Relaxed structures from a DFT study of these cases:
- a 2-atom Mo cluster on bare cubic TaN(100), distorted
- a single Mo adatom on bare cubic TaN(100), distorted
- a 3-atom Mo cluster on bare cubic TaN(100), distorted
- a 4-atom Mo cluster on bare cubic TaN(100), distorted
- a 5-atom Mo cluster on bare cubic TaN(100), distorted
- a 6-atom Mo cluster on bare cubic TaN(100), distorted

They can include metastable forms and reference structures, such as a clean host or a free molecule. Learned potentials proposed many of the starting structures, and made any amorphous part.

A slab (Mo4N48Ta48, net moment 2 μB), relaxed in r2SCAN+rVV10 with the first 32 atoms held:
100
Lattice="12.4087 0 0 0 12.4087 0 0 0 23.4" pbc="T T F"
N 0 0 2
N 3.102 0 2
N 6.204 0 2
N 9.307 0 2
Ta 1.551 1.551 2
Ta 4.653 1.551 2
Ta 7.755 1.551 2
Ta 10.858 1.551 2
N 0 3.102 2
N 3.102 3.102 2
N 6.204 3.102 2
N 9.307 3.102 2
Ta 1.551 4.653 2
Ta 4.653 4.653 2
Ta 7.755 4.653 2
Ta 10.858 4.653 2
N 0 6.204 2
N 3.102 6.204 2
N 6.204 6.204 2
N 9.307 6.204 2
Ta 1.551 7.755 2
Ta 4.653 7.755 2
Ta 7.755 7.755 2
Ta 10.858 7.755 2
N 0 9.306 2
N 3.102 9.306 2
N 6.204 9.306 2
N 9.307 9.306 2
Ta 1.551 10.858 2
Ta 4.653 10.858 2
Ta 7.755 10.858 2
Ta 10.858 10.858 2
Ta 2.939 0.007 4.115
Ta 6.399 0.024 4.105
N 10.837 1.381 4.132
N 1.587 1.747 4.139
Ta 3.286 3.116 4.107
Ta 9.504 3.118 4.139
N 1.584 4.504 4.142
N 7.766 4.473 4.139
N 4.667 4.831 4.134
N 10.859 4.853 4.106
Ta 9.129 6.187 4.142
Ta 2.971 6.255 4.136
N 10.82 7.589 4.131
Ta 6.053 9.212 4.085
Ta 3.238 9.251 4.111
Ta 9.497 9.334 4.146
N 7.718 10.664 4.129
N 4.674 10.968 4.057
N 10.898 11.064 4.105
N 4.648 1.377 4.152
N 7.83 1.724 4.174
Ta 12.285 3.111 4.19
N 1.52 7.931 4.152
N 7.834 7.926 4.151
Ta 12.27 9.32 4.233
N 1.557 10.695 4.174
Ta 9.141 12.39 4.191
Ta 0.143 0.023 4.262
Ta 6.124 3.074 4.28
Ta 0.114 6.208 4.274
Ta 6.336 6.222 4.281
N 4.633 7.575 4.322
Ta 10.909 1.536 6.22
Ta 4.733 4.536 6.239
Ta 1.452 4.735 6.243
Ta 7.714 4.693 6.241
Ta 10.953 4.7 6.213
Ta 10.942 7.742 6.231
N 6.252 9.34 6.245
Ta 4.649 10.821 6.225
Ta 10.94 10.893 6.215
N 6.213 12.351 6.242
N 3.124 0.025 6.271
Ta 1.447 1.465 6.298
Ta 4.768 1.667 6.329
Ta 1.443 7.635 6.295
Ta 7.623 7.67 6.315
N 3.057 9.274 6.265
Ta 1.399 10.921 6.346
Ta 7.935 10.895 6.283
Ta 7.629 1.602 6.38
N 3.099 3.094 6.352
N 9.333 3.108 6.396
N 3.117 6.158 6.412
N 9.304 6.208 6.45
N 9.336 9.296 6.409
N 9.34 0.061 6.466
Ta 4.783 7.628 6.477
N 0.033 3.103 6.569
N 0.019 9.306 6.583
N 6.288 3.17 6.733
N 6.168 6.085 6.695
N 12.331 0.023 6.75
N 12.355 6.198 6.812
Mo 5.938 12.115 8.242
Mo 3.396 9.595 8.255
Mo 5.874 9.594 8.256
Mo 3.461 12.058 8.272

A slab (Mo4N48Ta48), relaxed in RPBE with the first 32 atoms held:
100
Lattice="12.4087 0 0 0 12.4087 0 0 0 23.4" pbc="T T F"
N 0 0 2
N 3.102 0 2
N 6.204 0 2
N 9.307 0 2
Ta 1.551 1.551 2
Ta 4.653 1.551 2
Ta 7.755 1.551 2
Ta 10.858 1.551 2
N 0 3.102 2
N 3.102 3.102 2
N 6.204 3.102 2
N 9.307 3.102 2
Ta 1.551 4.653 2
Ta 4.653 4.653 2
Ta 7.755 4.653 2
Ta 10.858 4.653 2
N 0 6.204 2
N 3.102 6.204 2
N 6.204 6.204 2
N 9.307 6.204 2
Ta 1.551 7.755 2
Ta 4.653 7.755 2
Ta 7.755 7.755 2
Ta 10.858 7.755 2
N 0 9.306 2
N 3.102 9.306 2
N 6.204 9.306 2
N 9.307 9.306 2
Ta 1.551 10.858 2
Ta 4.653 10.858 2
Ta 7.755 10.858 2
Ta 10.858 10.858 2
Ta 6.086 9.25 4.132
Ta 3.229 9.263 4.14
N 4.666 10.979 4.101
Ta 2.954 0.001 4.156
Ta 6.363 0.017 4.151
N 4.646 1.39 4.213
N 10.835 1.381 4.17
N 1.574 1.713 4.193
N 7.797 1.708 4.185
Ta 3.251 3.109 4.172
Ta 9.465 3.108 4.181
Ta 12.286 3.084 4.22
N 1.554 4.49 4.156
N 7.759 4.487 4.187
N 4.673 4.806 4.163
N 10.871 4.814 4.159
Ta 2.988 6.214 4.208
Ta 9.171 6.184 4.204
N 10.848 7.593 4.158
N 1.542 7.9 4.196
N 7.799 7.902 4.186
Ta 9.466 9.309 4.206
N 1.56 10.7 4.21
N 7.737 10.686 4.197
N 10.876 11.02 4.157
Ta 0.12 0.008 4.292
Ta 6.109 3.075 4.318
Ta 0.112 6.199 4.302
Ta 6.325 6.214 4.319
N 4.65 7.59 4.256
Ta 12.296 9.308 4.263
Ta 9.167 12.394 4.287
Ta 10.89 1.52 6.312
Ta 4.736 4.611 6.317
Ta 1.493 4.722 6.307
Ta 7.717 4.671 6.337
Ta 10.948 4.698 6.304
Ta 10.924 7.717 6.309
N 3.077 9.266 6.337
Ta 4.654 10.829 6.291
Ta 10.898 10.907 6.316
N 3.114 0.015 6.355
Ta 1.45 1.46 6.403
Ta 7.742 1.515 6.423
Ta 4.716 1.678 6.427
Ta 1.454 7.663 6.39
Ta 7.701 7.657 6.39
N 6.244 9.301 6.351
Ta 1.404 10.915 6.43
Ta 7.9 10.894 6.409
N 6.202 12.386 6.351
N 3.095 3.104 6.465
N 9.341 3.114 6.515
Ta 4.736 7.597 6.489
N 9.331 9.281 6.517
N 3.112 6.167 6.569
N 9.319 6.185 6.605
N 9.352 0.033 6.688
N 0.02 3.097 6.657
N 12.396 9.302 6.661
N 6.276 3.121 6.755
N 6.215 6.121 6.85
N 12.339 0.014 6.889
N 12.386 6.188 6.91
Mo 3.39 9.565 8.36
Mo 5.872 9.575 8.38
Mo 3.42 12.051 8.384
Mo 5.909 12.087 8.376

A slab (Mo4N48Ta48, net moment 0.8 μB), relaxed in r2SCAN+rVV10 with the first 32 atoms held:
100
Lattice="12.4087 0 0 0 12.4087 0 0 0 23.4" pbc="T T F"
N 0 0 2
N 3.102 0 2
N 6.204 0 2
N 9.307 0 2
Ta 1.551 1.551 2
Ta 4.653 1.551 2
Ta 7.755 1.551 2
Ta 10.858 1.551 2
N 0 3.102 2
N 3.102 3.102 2
N 6.204 3.102 2
N 9.307 3.102 2
Ta 1.551 4.653 2
Ta 4.653 4.653 2
Ta 7.755 4.653 2
Ta 10.858 4.653 2
N 0 6.204 2
N 3.102 6.204 2
N 6.204 6.204 2
N 9.307 6.204 2
Ta 1.551 7.755 2
Ta 4.653 7.755 2
Ta 7.755 7.755 2
Ta 10.858 7.755 2
N 0 9.306 2
N 3.102 9.306 2
N 6.204 9.306 2
N 9.307 9.306 2
Ta 1.551 10.858 2
Ta 4.653 10.858 2
Ta 7.755 10.858 2
Ta 10.858 10.858 2
Ta 9.138 0.013 4.103
N 4.626 1.367 4.131
N 10.861 1.393 4.114
N 7.744 1.717 4.139
N 1.562 1.751 4.117
Ta 3.297 3.111 4.141
Ta 9.474 3.104 4.148
N 1.564 4.462 4.1
N 7.748 4.498 4.146
N 4.638 4.847 4.107
N 10.837 4.842 4.086
Ta 9.137 6.214 4.117
N 4.609 7.577 4.13
N 1.592 7.943 4.114
N 7.758 7.954 4.133
Ta 3.302 9.312 4.142
Ta 9.466 9.309 4.123
N 1.575 10.664 4.13
N 10.85 11.026 4.127
N 4.622 11.057 4.113
Ta 0.152 0.005 4.173
Ta 2.898 0.005 4.151
Ta 6.08 3.103 4.226
Ta 12.251 3.12 4.197
Ta 0.122 6.196 4.229
Ta 2.914 6.197 4.157
N 10.847 7.581 4.162
Ta 6.065 9.319 4.208
N 7.773 10.692 4.157
Ta 6.308 6.224 4.252
Ta 12.293 9.298 4.264
Ta 6.324 12.402 4.266
Ta 4.707 1.552 6.218
N 9.21 3.105 6.223
Ta 4.726 4.684 6.208
Ta 1.558 4.755 6.195
Ta 4.735 7.716 6.229
Ta 7.665 7.668 6.223
Ta 1.456 7.769 6.215
Ta 10.953 7.806 6.246
Ta 1.483 10.789 6.209
Ta 4.715 10.864 6.207
N 9.318 12.378 6.242
Ta 1.465 1.519 6.258
Ta 10.922 4.6 6.33
Ta 7.622 4.782 6.311
Ta 10.961 10.723 6.288
Ta 7.629 10.953 6.308
Ta 7.597 1.435 6.366
Ta 10.955 1.486 6.419
N 3.132 3.112 6.393
N 9.313 6.23 6.353
N 3.129 9.295 6.411
N 9.301 9.284 6.355
N 0.025 12.322 6.435
N 3.061 12.392 6.407
N 0.126 3.166 6.501
N 3.096 6.246 6.462
N 6.206 3.107 6.55
N 12.382 6.195 6.607
N 6.228 9.308 6.579
N 6.07 12.391 6.714
N 6.148 6.225 6.8
N 0.043 9.283 6.786
Mo 9.273 3.069 8.266
Mo 9.592 0.492 8.424
Mo 11.585 2.614 8.565
Mo 9.996 1.758 10.283

A slab (Mo4N48Ta48), relaxed in RPBE with the first 32 atoms held:
100
Lattice="12.4087 0 0 0 12.4087 0 0 0 23.4" pbc="T T F"
N 0 0 2
N 3.102 0 2
N 6.204 0 2
N 9.307 0 2
Ta 1.551 1.551 2
Ta 4.653 1.551 2
Ta 7.755 1.551 2
Ta 10.858 1.551 2
N 0 3.102 2
N 3.102 3.102 2
N 6.204 3.102 2
N 9.307 3.102 2
Ta 1.551 4.653 2
Ta 4.653 4.653 2
Ta 7.755 4.653 2
Ta 10.858 4.653 2
N 0 6.204 2
N 3.102 6.204 2
N 6.204 6.204 2
N 9.307 6.204 2
Ta 1.551 7.755 2
Ta 4.653 7.755 2
Ta 7.755 7.755 2
Ta 10.858 7.755 2
N 0 9.306 2
N 3.102 9.306 2
N 6.204 9.306 2
N 9.307 9.306 2
Ta 1.551 10.858 2
Ta 4.653 10.858 2
Ta 7.755 10.858 2
Ta 10.858 10.858 2
N 10.847 4.826 4.14
Ta 9.151 0.007 4.157
N 4.644 1.375 4.162
N 10.867 1.397 4.179
N 1.543 1.719 4.15
N 7.753 1.7 4.186
Ta 3.255 3.092 4.209
Ta 9.462 3.099 4.191
Ta 12.259 3.122 4.188
N 1.565 4.484 4.157
N 7.749 4.492 4.176
N 4.644 4.807 4.157
Ta 2.958 6.2 4.226
Ta 9.166 6.188 4.198
N 4.636 7.591 4.161
N 10.853 7.584 4.167
N 1.566 7.92 4.169
N 7.767 7.924 4.166
Ta 3.265 9.295 4.192
Ta 6.086 9.309 4.246
Ta 9.458 9.306 4.187
N 1.565 10.669 4.153
N 7.775 10.694 4.197
N 4.633 11.021 4.167
N 10.847 11.016 4.17
Ta 0.134 12.399 4.213
Ta 2.945 12.403 4.222
Ta 6.099 3.09 4.266
Ta 0.118 6.195 4.275
Ta 6.303 6.211 4.261
Ta 12.289 9.299 4.287
Ta 6.315 12.397 4.294
Ta 1.544 1.518 6.345
Ta 4.691 1.529 6.304
N 9.245 3.102 6.299
Ta 4.691 4.689 6.3
Ta 1.558 4.754 6.309
Ta 1.5 7.738 6.311
Ta 4.717 7.723 6.315
Ta 7.682 7.689 6.302
Ta 10.93 7.777 6.307
Ta 1.535 10.83 6.277
Ta 4.709 10.87 6.309
Ta 10.902 4.681 6.434
Ta 7.632 4.76 6.389
Ta 10.937 10.762 6.371
Ta 7.641 10.898 6.356
N 9.294 12.37 6.364
Ta 7.616 1.45 6.466
Ta 10.96 1.462 6.545
N 0.077 3.148 6.478
N 3.117 3.109 6.524
N 9.305 6.241 6.51
N 3.13 9.295 6.539
N 9.295 9.291 6.474
N 0.051 12.338 6.514
N 6.183 3.107 6.64
N 3.102 6.236 6.64
N 3.086 12.389 6.601
N 6.21 9.294 6.715
N 0.002 6.216 6.76
N 0.041 9.29 6.801
N 6.118 12.381 6.837
N 6.163 6.222 6.896
Mo 9.287 3.129 8.363
Mo 9.664 0.573 8.626
Mo 11.664 2.672 8.685
Mo 10.186 1.889 10.448

A slab (Mo5N48Ta48), relaxed in PBEsol with the first 32 atoms held:
101
Lattice="12.4087 0 0 0 12.4087 0 0 0 23.4" pbc="T T F"
N 0 0 2
N 3.102 0 2
N 6.204 0 2
N 9.307 0 2
Ta 1.551 1.551 2
Ta 4.653 1.551 2
Ta 7.755 1.551 2
Ta 10.858 1.551 2
N 0 3.102 2
N 3.102 3.102 2
N 6.204 3.102 2
N 9.307 3.102 2
Ta 1.551 4.653 2
Ta 4.653 4.653 2
Ta 7.755 4.653 2
Ta 10.858 4.653 2
N 0 6.204 2
N 3.102 6.204 2
N 6.204 6.204 2
N 9.307 6.204 2
Ta 1.551 7.755 2
Ta 4.653 7.755 2
Ta 7.755 7.755 2
Ta 10.858 7.755 2
N 0 9.306 2
N 3.102 9.306 2
N 6.204 9.306 2
N 9.307 9.306 2
Ta 1.551 10.858 2
Ta 4.653 10.858 2
Ta 7.755 10.858 2
Ta 10.858 10.858 2
N 1.556 1.688 4.051
N 7.754 1.71 4.12
Ta 3.293 3.102 4.091
Ta 6.033 3.102 4.106
Ta 12.251 3.112 4.123
N 1.556 4.488 4.12
N 7.733 4.485 4.137
N 10.859 4.814 4.148
Ta 6.336 6.198 4.14
N 4.644 7.598 4.115
N 10.854 7.57 4.119
N 1.537 7.926 4.114
N 7.741 7.914 4.114
Ta 6.051 9.302 4.142
N 7.754 10.683 4.12
N 4.673 11.006 4.142
N 10.851 11.018 4.131
Ta 0.145 12.385 4.102
Ta 2.977 12.369 4.12
Ta 6.362 12.391 4.14
Ta 9.201 0.008 4.222
N 4.658 1.383 4.179
N 10.861 1.402 4.173
Ta 9.421 3.11 4.235
N 4.649 4.814 4.172
Ta 0.137 6.2 4.15
Ta 2.957 6.197 4.204
Ta 9.177 6.186 4.212
Ta 3.21 9.319 4.234
Ta 9.425 9.293 4.196
Ta 12.252 9.312 4.162
N 1.528 10.684 4.156
Ta 7.815 1.488 6.24
Ta 1.532 1.565 6.188
N 3.115 3.07 6.181
Ta 1.594 7.735 6.207
Ta 7.836 7.736 6.199
Ta 4.592 7.809 6.212
Ta 10.815 7.775 6.213
Ta 7.825 10.845 6.206
N 12.368 12.37 6.249
N 3.112 0.005 6.304
Ta 10.728 1.58 6.348
N 6.233 3.092 6.254
N 12.393 3.127 6.324
Ta 10.768 4.606 6.295
Ta 7.804 4.704 6.262
Ta 1.569 4.766 6.278
Ta 1.614 10.754 6.326
Ta 4.593 10.78 6.282
Ta 10.764 10.771 6.264
Ta 4.658 4.724 6.443
N 12.393 6.228 6.438
N 6.204 6.274 6.386
N 6.214 9.291 6.438
N 6.254 12.3 6.394
Ta 4.801 1.419 6.45
N 3.129 6.248 6.546
N 12.4 9.278 6.452
N 9.215 3.106 6.587
N 9.341 6.207 6.616
N 9.279 9.274 6.647
N 9.328 12.373 6.596
N 3.075 9.252 6.654
Mo 0.264 0.265 8.23
Mo 3.058 2.857 8.152
Mo 5.664 3.149 8.198
Mo 2.74 0.406 8.27
Mo 0.385 2.663 8.282

A slab (Mo5N48Ta48), relaxed in PBEsol with the first 32 atoms held:
101
Lattice="12.4087 0 0 0 12.4087 0 0 0 23.4" pbc="T T F"
N 0 0 2
N 3.102 0 2
N 6.204 0 2
N 9.307 0 2
Ta 1.551 1.551 2
Ta 4.653 1.551 2
Ta 7.755 1.551 2
Ta 10.858 1.551 2
N 0 3.102 2
N 3.102 3.102 2
N 6.204 3.102 2
N 9.307 3.102 2
Ta 1.551 4.653 2
Ta 4.653 4.653 2
Ta 7.755 4.653 2
Ta 10.858 4.653 2
N 0 6.204 2
N 3.102 6.204 2
N 6.204 6.204 2
N 9.307 6.204 2
Ta 1.551 7.755 2
Ta 4.653 7.755 2
Ta 7.755 7.755 2
Ta 10.858 7.755 2
N 0 9.306 2
N 3.102 9.306 2
N 6.204 9.306 2
N 9.307 9.306 2
Ta 1.551 10.858 2
Ta 4.653 10.858 2
Ta 7.755 10.858 2
Ta 10.858 10.858 2
N 10.855 1.371 4.115
N 1.546 1.705 4.126
N 7.763 1.705 4.123
Ta 3.257 3.078 4.124
Ta 6.05 3.077 4.122
N 1.555 4.484 4.15
N 7.749 4.485 4.15
N 4.657 4.804 4.072
N 10.858 4.81 4.111
Ta 2.948 6.205 4.137
Ta 6.36 6.213 4.138
N 4.652 7.598 4.143
N 10.855 7.579 4.112
N 1.554 7.919 4.133
N 7.769 7.924 4.13
N 1.545 10.676 4.108
N 7.775 10.678 4.108
N 4.65 11.021 4.098
N 10.855 11.022 4.11
Ta 2.963 0.002 4.166
Ta 6.337 0.003 4.192
N 4.649 1.365 4.162
Ta 9.438 3.094 4.167
Ta 12.287 3.096 4.177
Ta 0.144 6.202 4.199
Ta 9.156 6.202 4.187
Ta 3.248 9.297 4.152
Ta 6.073 9.294 4.184
Ta 9.458 9.294 4.161
Ta 12.273 9.29 4.179
Ta 0.131 12.397 4.211
Ta 9.162 12.398 4.188
Ta 10.875 1.541 6.198
N 3.05 3.072 6.239
N 6.257 3.091 6.245
Ta 10.862 4.666 6.202
N 3.118 6.207 6.249
Ta 10.874 7.761 6.197
Ta 4.686 10.822 6.191
Ta 1.518 10.894 6.196
Ta 7.74 10.882 6.196
Ta 10.892 10.874 6.196
Ta 1.487 1.474 6.274
Ta 7.77 1.483 6.275
Ta 4.651 4.611 6.257
Ta 1.411 4.695 6.348
N 6.183 6.188 6.253
Ta 1.487 7.699 6.292
Ta 7.777 7.7 6.296
Ta 4.679 7.879 6.338
Ta 4.68 1.444 6.373
Ta 7.882 4.69 6.352
N 3.076 9.33 6.423
N 9.334 3.083 6.464
N 12.385 3.093 6.498
N 9.37 6.228 6.521
N 0.005 9.309 6.528
N 6.256 9.328 6.499
N 9.317 9.314 6.467
N 3.104 12.363 6.463
N 6.204 12.358 6.538
N 9.324 12.385 6.54
N 12.332 6.218 6.571
N 12.377 12.391 6.62
Mo 3.312 3.311 8.246
Mo 5.975 3.311 8.255
Mo 3.34 5.963 8.261
Mo 5.961 5.96 8.265
Mo 4.633 4.601 9.845

A slab (Mo5N48Ta48), relaxed in PBEsol with the first 32 atoms held:
101
Lattice="12.4087 0 0 0 12.4087 0 0 0 23.4" pbc="T T F"
N 0 0 2
N 3.102 0 2
N 6.204 0 2
N 9.307 0 2
Ta 1.551 1.551 2
Ta 4.653 1.551 2
Ta 7.755 1.551 2
Ta 10.858 1.551 2
N 0 3.102 2
N 3.102 3.102 2
N 6.204 3.102 2
N 9.307 3.102 2
Ta 1.551 4.653 2
Ta 4.653 4.653 2
Ta 7.755 4.653 2
Ta 10.858 4.653 2
N 0 6.204 2
N 3.102 6.204 2
N 6.204 6.204 2
N 9.307 6.204 2
Ta 1.551 7.755 2
Ta 4.653 7.755 2
Ta 7.755 7.755 2
Ta 10.858 7.755 2
N 0 9.306 2
N 3.102 9.306 2
N 6.204 9.306 2
N 9.307 9.306 2
Ta 1.551 10.858 2
Ta 4.653 10.858 2
Ta 7.755 10.858 2
Ta 10.858 10.858 2
N 1.597 10.696 4.045
Ta 2.966 0.075 4.093
N 10.902 1.377 4.116
N 7.747 1.708 4.099
Ta 9.462 3.077 4.148
N 1.571 4.504 4.076
N 7.809 4.473 4.116
N 4.634 4.82 4.076
N 10.831 4.805 4.107
Ta 9.16 6.196 4.123
N 4.684 7.57 4.132
N 10.851 7.59 4.075
N 7.744 7.918 4.095
Ta 3.24 9.238 4.118
Ta 6.073 9.323 4.135
Ta 9.444 9.322 4.146
N 7.758 10.718 4.129
N 4.614 11.006 4.064
Ta 0.141 12.402 4.097
N 4.662 1.429 4.183
N 1.541 1.729 4.174
Ta 3.272 3.093 4.157
Ta 6.072 3.097 4.169
Ta 12.288 3.092 4.217
Ta 0.149 6.222 4.163
Ta 2.949 6.232 4.177
Ta 6.333 6.187 4.209
N 1.55 7.893 4.227
Ta 12.303 9.301 4.248
N 10.866 10.988 4.184
Ta 9.193 12.393 4.183
Ta 6.281 12.402 4.258
N 0.006 0.035 6.238
N 3.181 0.12 6.228
Ta 4.681 4.607 6.171
Ta 10.905 4.603 6.193
Ta 1.512 4.735 6.178
Ta 7.689 4.718 6.194
Ta 4.673 7.613 6.238
Ta 7.659 7.708 6.175
Ta 10.745 7.762 6.23
Ta 1.601 10.93 6.169
Ta 7.866 1.559 6.251
Ta 10.86 1.605 6.254
Ta 1.546 1.787 6.331
N 3.042 9.186 6.306
Ta 4.683 10.714 6.264
N 3.161 3.11 6.409
N 3.046 6.232 6.424
N 9.274 6.171 6.435
N 6.235 9.245 6.376
N 9.197 9.386 6.359
Ta 7.628 11.072 6.368
N 9.427 12.345 6.384
Ta 5.03 1.27 6.547
N 6.225 3.101 6.475
N 9.321 3.164 6.475
N 12.376 6.226 6.462
Ta 1.172 8.02 6.501
Ta 10.998 10.655 6.453
N 12.406 3.179 6.59
N 6.181 6.16 6.626
N 6.855 0.455 7.553
N 11.77 8.828 7.551
Mo 0.374 0.075 8.202
Mo 2.937 12.189 8.23
Mo 2.997 9.765 8.274
Mo 5.438 11.84 8.41
Mo 0.562 10.065 8.474

A slab (Mo5N48Ta48, net moment 1.9 μB), relaxed in r2SCAN+rVV10 with the first 32 atoms held:
101
Lattice="12.4087 0 0 0 12.4087 0 0 0 23.4" pbc="T T F"
N 0 0 2
N 3.102 0 2
N 6.204 0 2
N 9.307 0 2
Ta 1.551 1.551 2
Ta 4.653 1.551 2
Ta 7.755 1.551 2
Ta 10.858 1.551 2
N 0 3.102 2
N 3.102 3.102 2
N 6.204 3.102 2
N 9.307 3.102 2
Ta 1.551 4.653 2
Ta 4.653 4.653 2
Ta 7.755 4.653 2
Ta 10.858 4.653 2
N 0 6.204 2
N 3.102 6.204 2
N 6.204 6.204 2
N 9.307 6.204 2
Ta 1.551 7.755 2
Ta 4.653 7.755 2
Ta 7.755 7.755 2
Ta 10.858 7.755 2
N 0 9.306 2
N 3.102 9.306 2
N 6.204 9.306 2
N 9.307 9.306 2
Ta 1.551 10.858 2
Ta 4.653 10.858 2
Ta 7.755 10.858 2
Ta 10.858 10.858 2
N 1.569 1.693 4.068
N 7.745 1.739 4.12
Ta 3.31 3.121 4.089
Ta 6.012 3.128 4.098
Ta 12.226 3.099 4.104
N 1.541 4.488 4.123
Ta 0.176 6.22 4.131
Ta 6.353 6.209 4.134
N 4.644 7.602 4.147
N 10.872 7.574 4.137
N 7.729 7.937 4.12
N 1.526 7.957 4.113
Ta 6.018 9.313 4.117
Ta 12.228 9.334 4.146
N 7.743 10.677 4.132
N 10.839 11.048 4.137
Ta 0.157 12.396 4.111
Ta 2.966 12.361 4.11
Ta 6.383 12.405 4.13
Ta 9.18 0.018 4.245
N 4.662 1.396 4.184
N 10.854 1.395 4.218
N 7.735 4.491 4.167
N 4.654 4.84 4.207
N 10.881 4.83 4.154
Ta 2.962 6.207 4.249
Ta 9.177 6.197 4.25
Ta 9.424 9.302 4.234
N 1.509 10.691 4.203
N 4.686 11.027 4.172
Ta 9.427 3.119 4.273
Ta 3.204 9.335 4.279
Ta 1.527 1.577 6.243
N 3.129 3.066 6.199
N 6.242 3.078 6.24
Ta 1.63 7.73 6.218
Ta 7.872 7.711 6.215
Ta 4.579 7.84 6.249
Ta 10.806 7.77 6.231
Ta 7.836 10.852 6.219
N 3.108 0.037 6.269
Ta 7.843 1.477 6.254
N 0.016 3.145 6.271
Ta 10.738 4.552 6.328
Ta 7.793 4.71 6.302
Ta 1.606 4.795 6.291
Ta 4.538 10.778 6.337
Ta 10.75 10.758 6.273
N 12.382 12.366 6.261
Ta 10.729 1.581 6.396
N 0.004 6.22 6.408
N 6.203 6.286 6.374
N 6.208 9.31 6.402
N 12.406 9.282 6.424
Ta 1.656 10.734 6.381
N 6.242 12.313 6.358
Ta 4.81 1.444 6.52
Ta 4.682 4.698 6.523
N 3.17 6.25 6.609
N 9.181 3.095 6.651
N 9.366 6.185 6.678
N 9.27 9.268 6.717
N 9.347 12.371 6.652
N 3.066 9.232 6.788
Mo 3.029 2.836 8.202
Mo 5.705 3.167 8.234
Mo 0.28 0.318 8.266
Mo 2.797 0.374 8.276
Mo 0.315 2.751 8.274

A slab (Mo5N48Ta48), relaxed in RPBE with the first 32 atoms held:
101
Lattice="12.4087 0 0 0 12.4087 0 0 0 23.4" pbc="T T F"
N 0 0 2
N 3.102 0 2
N 6.204 0 2
N 9.307 0 2
Ta 1.551 1.551 2
Ta 4.653 1.551 2
Ta 7.755 1.551 2
Ta 10.858 1.551 2
N 0 3.102 2
N 3.102 3.102 2
N 6.204 3.102 2
N 9.307 3.102 2
Ta 1.551 4.653 2
Ta 4.653 4.653 2
Ta 7.755 4.653 2
Ta 10.858 4.653 2
N 0 6.204 2
N 3.102 6.204 2
N 6.204 6.204 2
N 9.307 6.204 2
Ta 1.551 7.755 2
Ta 4.653 7.755 2
Ta 7.755 7.755 2
Ta 10.858 7.755 2
N 0 9.306 2
N 3.102 9.306 2
N 6.204 9.306 2
N 9.307 9.306 2
Ta 1.551 10.858 2
Ta 4.653 10.858 2
Ta 7.755 10.858 2
Ta 10.858 10.858 2
N 1.557 1.679 4.111
Ta 3.274 3.11 4.124
Ta 6.039 3.103 4.136
Ta 12.246 3.105 4.149
Ta 0.131 12.382 4.137
N 4.657 1.397 4.243
N 10.859 1.405 4.239
N 7.752 1.708 4.174
N 1.545 4.489 4.178
N 7.73 4.492 4.201
N 4.656 4.807 4.242
N 10.868 4.804 4.212
Ta 0.137 6.204 4.186
Ta 6.33 6.203 4.173
N 4.637 7.608 4.17
N 10.859 7.582 4.163
N 1.542 7.922 4.158
N 7.747 7.905 4.162
Ta 6.062 9.301 4.178
Ta 12.267 9.32 4.214
N 1.534 10.704 4.229
N 7.754 10.692 4.164
N 4.676 10.999 4.205
N 10.847 11.016 4.193
Ta 2.992 12.371 4.153
Ta 6.356 12.395 4.178
Ta 9.21 0.008 4.293
Ta 9.408 3.114 4.324
Ta 2.973 6.193 4.288
Ta 9.192 6.182 4.283
Ta 3.199 9.325 4.322
Ta 9.416 9.3 4.264
Ta 1.531 1.57 6.309
N 3.147 3.059 6.279
N 6.237 3.089 6.328
Ta 1.611 7.75 6.312
Ta 7.861 7.749 6.301
Ta 4.582 7.823 6.33
Ta 10.81 7.779 6.313
Ta 7.836 10.835 6.303
N 12.385 12.371 6.344
N 3.1 0.007 6.375
Ta 7.832 1.489 6.351
N 12.403 3.131 6.372
Ta 10.767 4.599 6.431
Ta 7.808 4.712 6.386
Ta 1.592 4.771 6.396
Ta 1.614 10.718 6.449
Ta 4.569 10.77 6.406
Ta 10.766 10.78 6.387
Ta 10.726 1.571 6.469
N 12.405 6.223 6.527
N 6.207 6.279 6.455
N 6.22 9.298 6.538
N 6.247 12.31 6.457
Ta 4.801 1.45 6.619
Ta 4.673 4.707 6.606
N 12.398 9.274 6.579
N 3.143 6.25 6.705
N 9.21 3.106 6.763
N 9.345 6.207 6.799
N 9.322 12.369 6.78
N 3.083 9.245 6.913
N 9.291 9.28 6.872
Mo 3.023 2.836 8.311
Mo 0.246 0.289 8.381
Mo 2.767 0.365 8.405
Mo 0.308 2.731 8.391
Mo 5.728 3.171 8.35
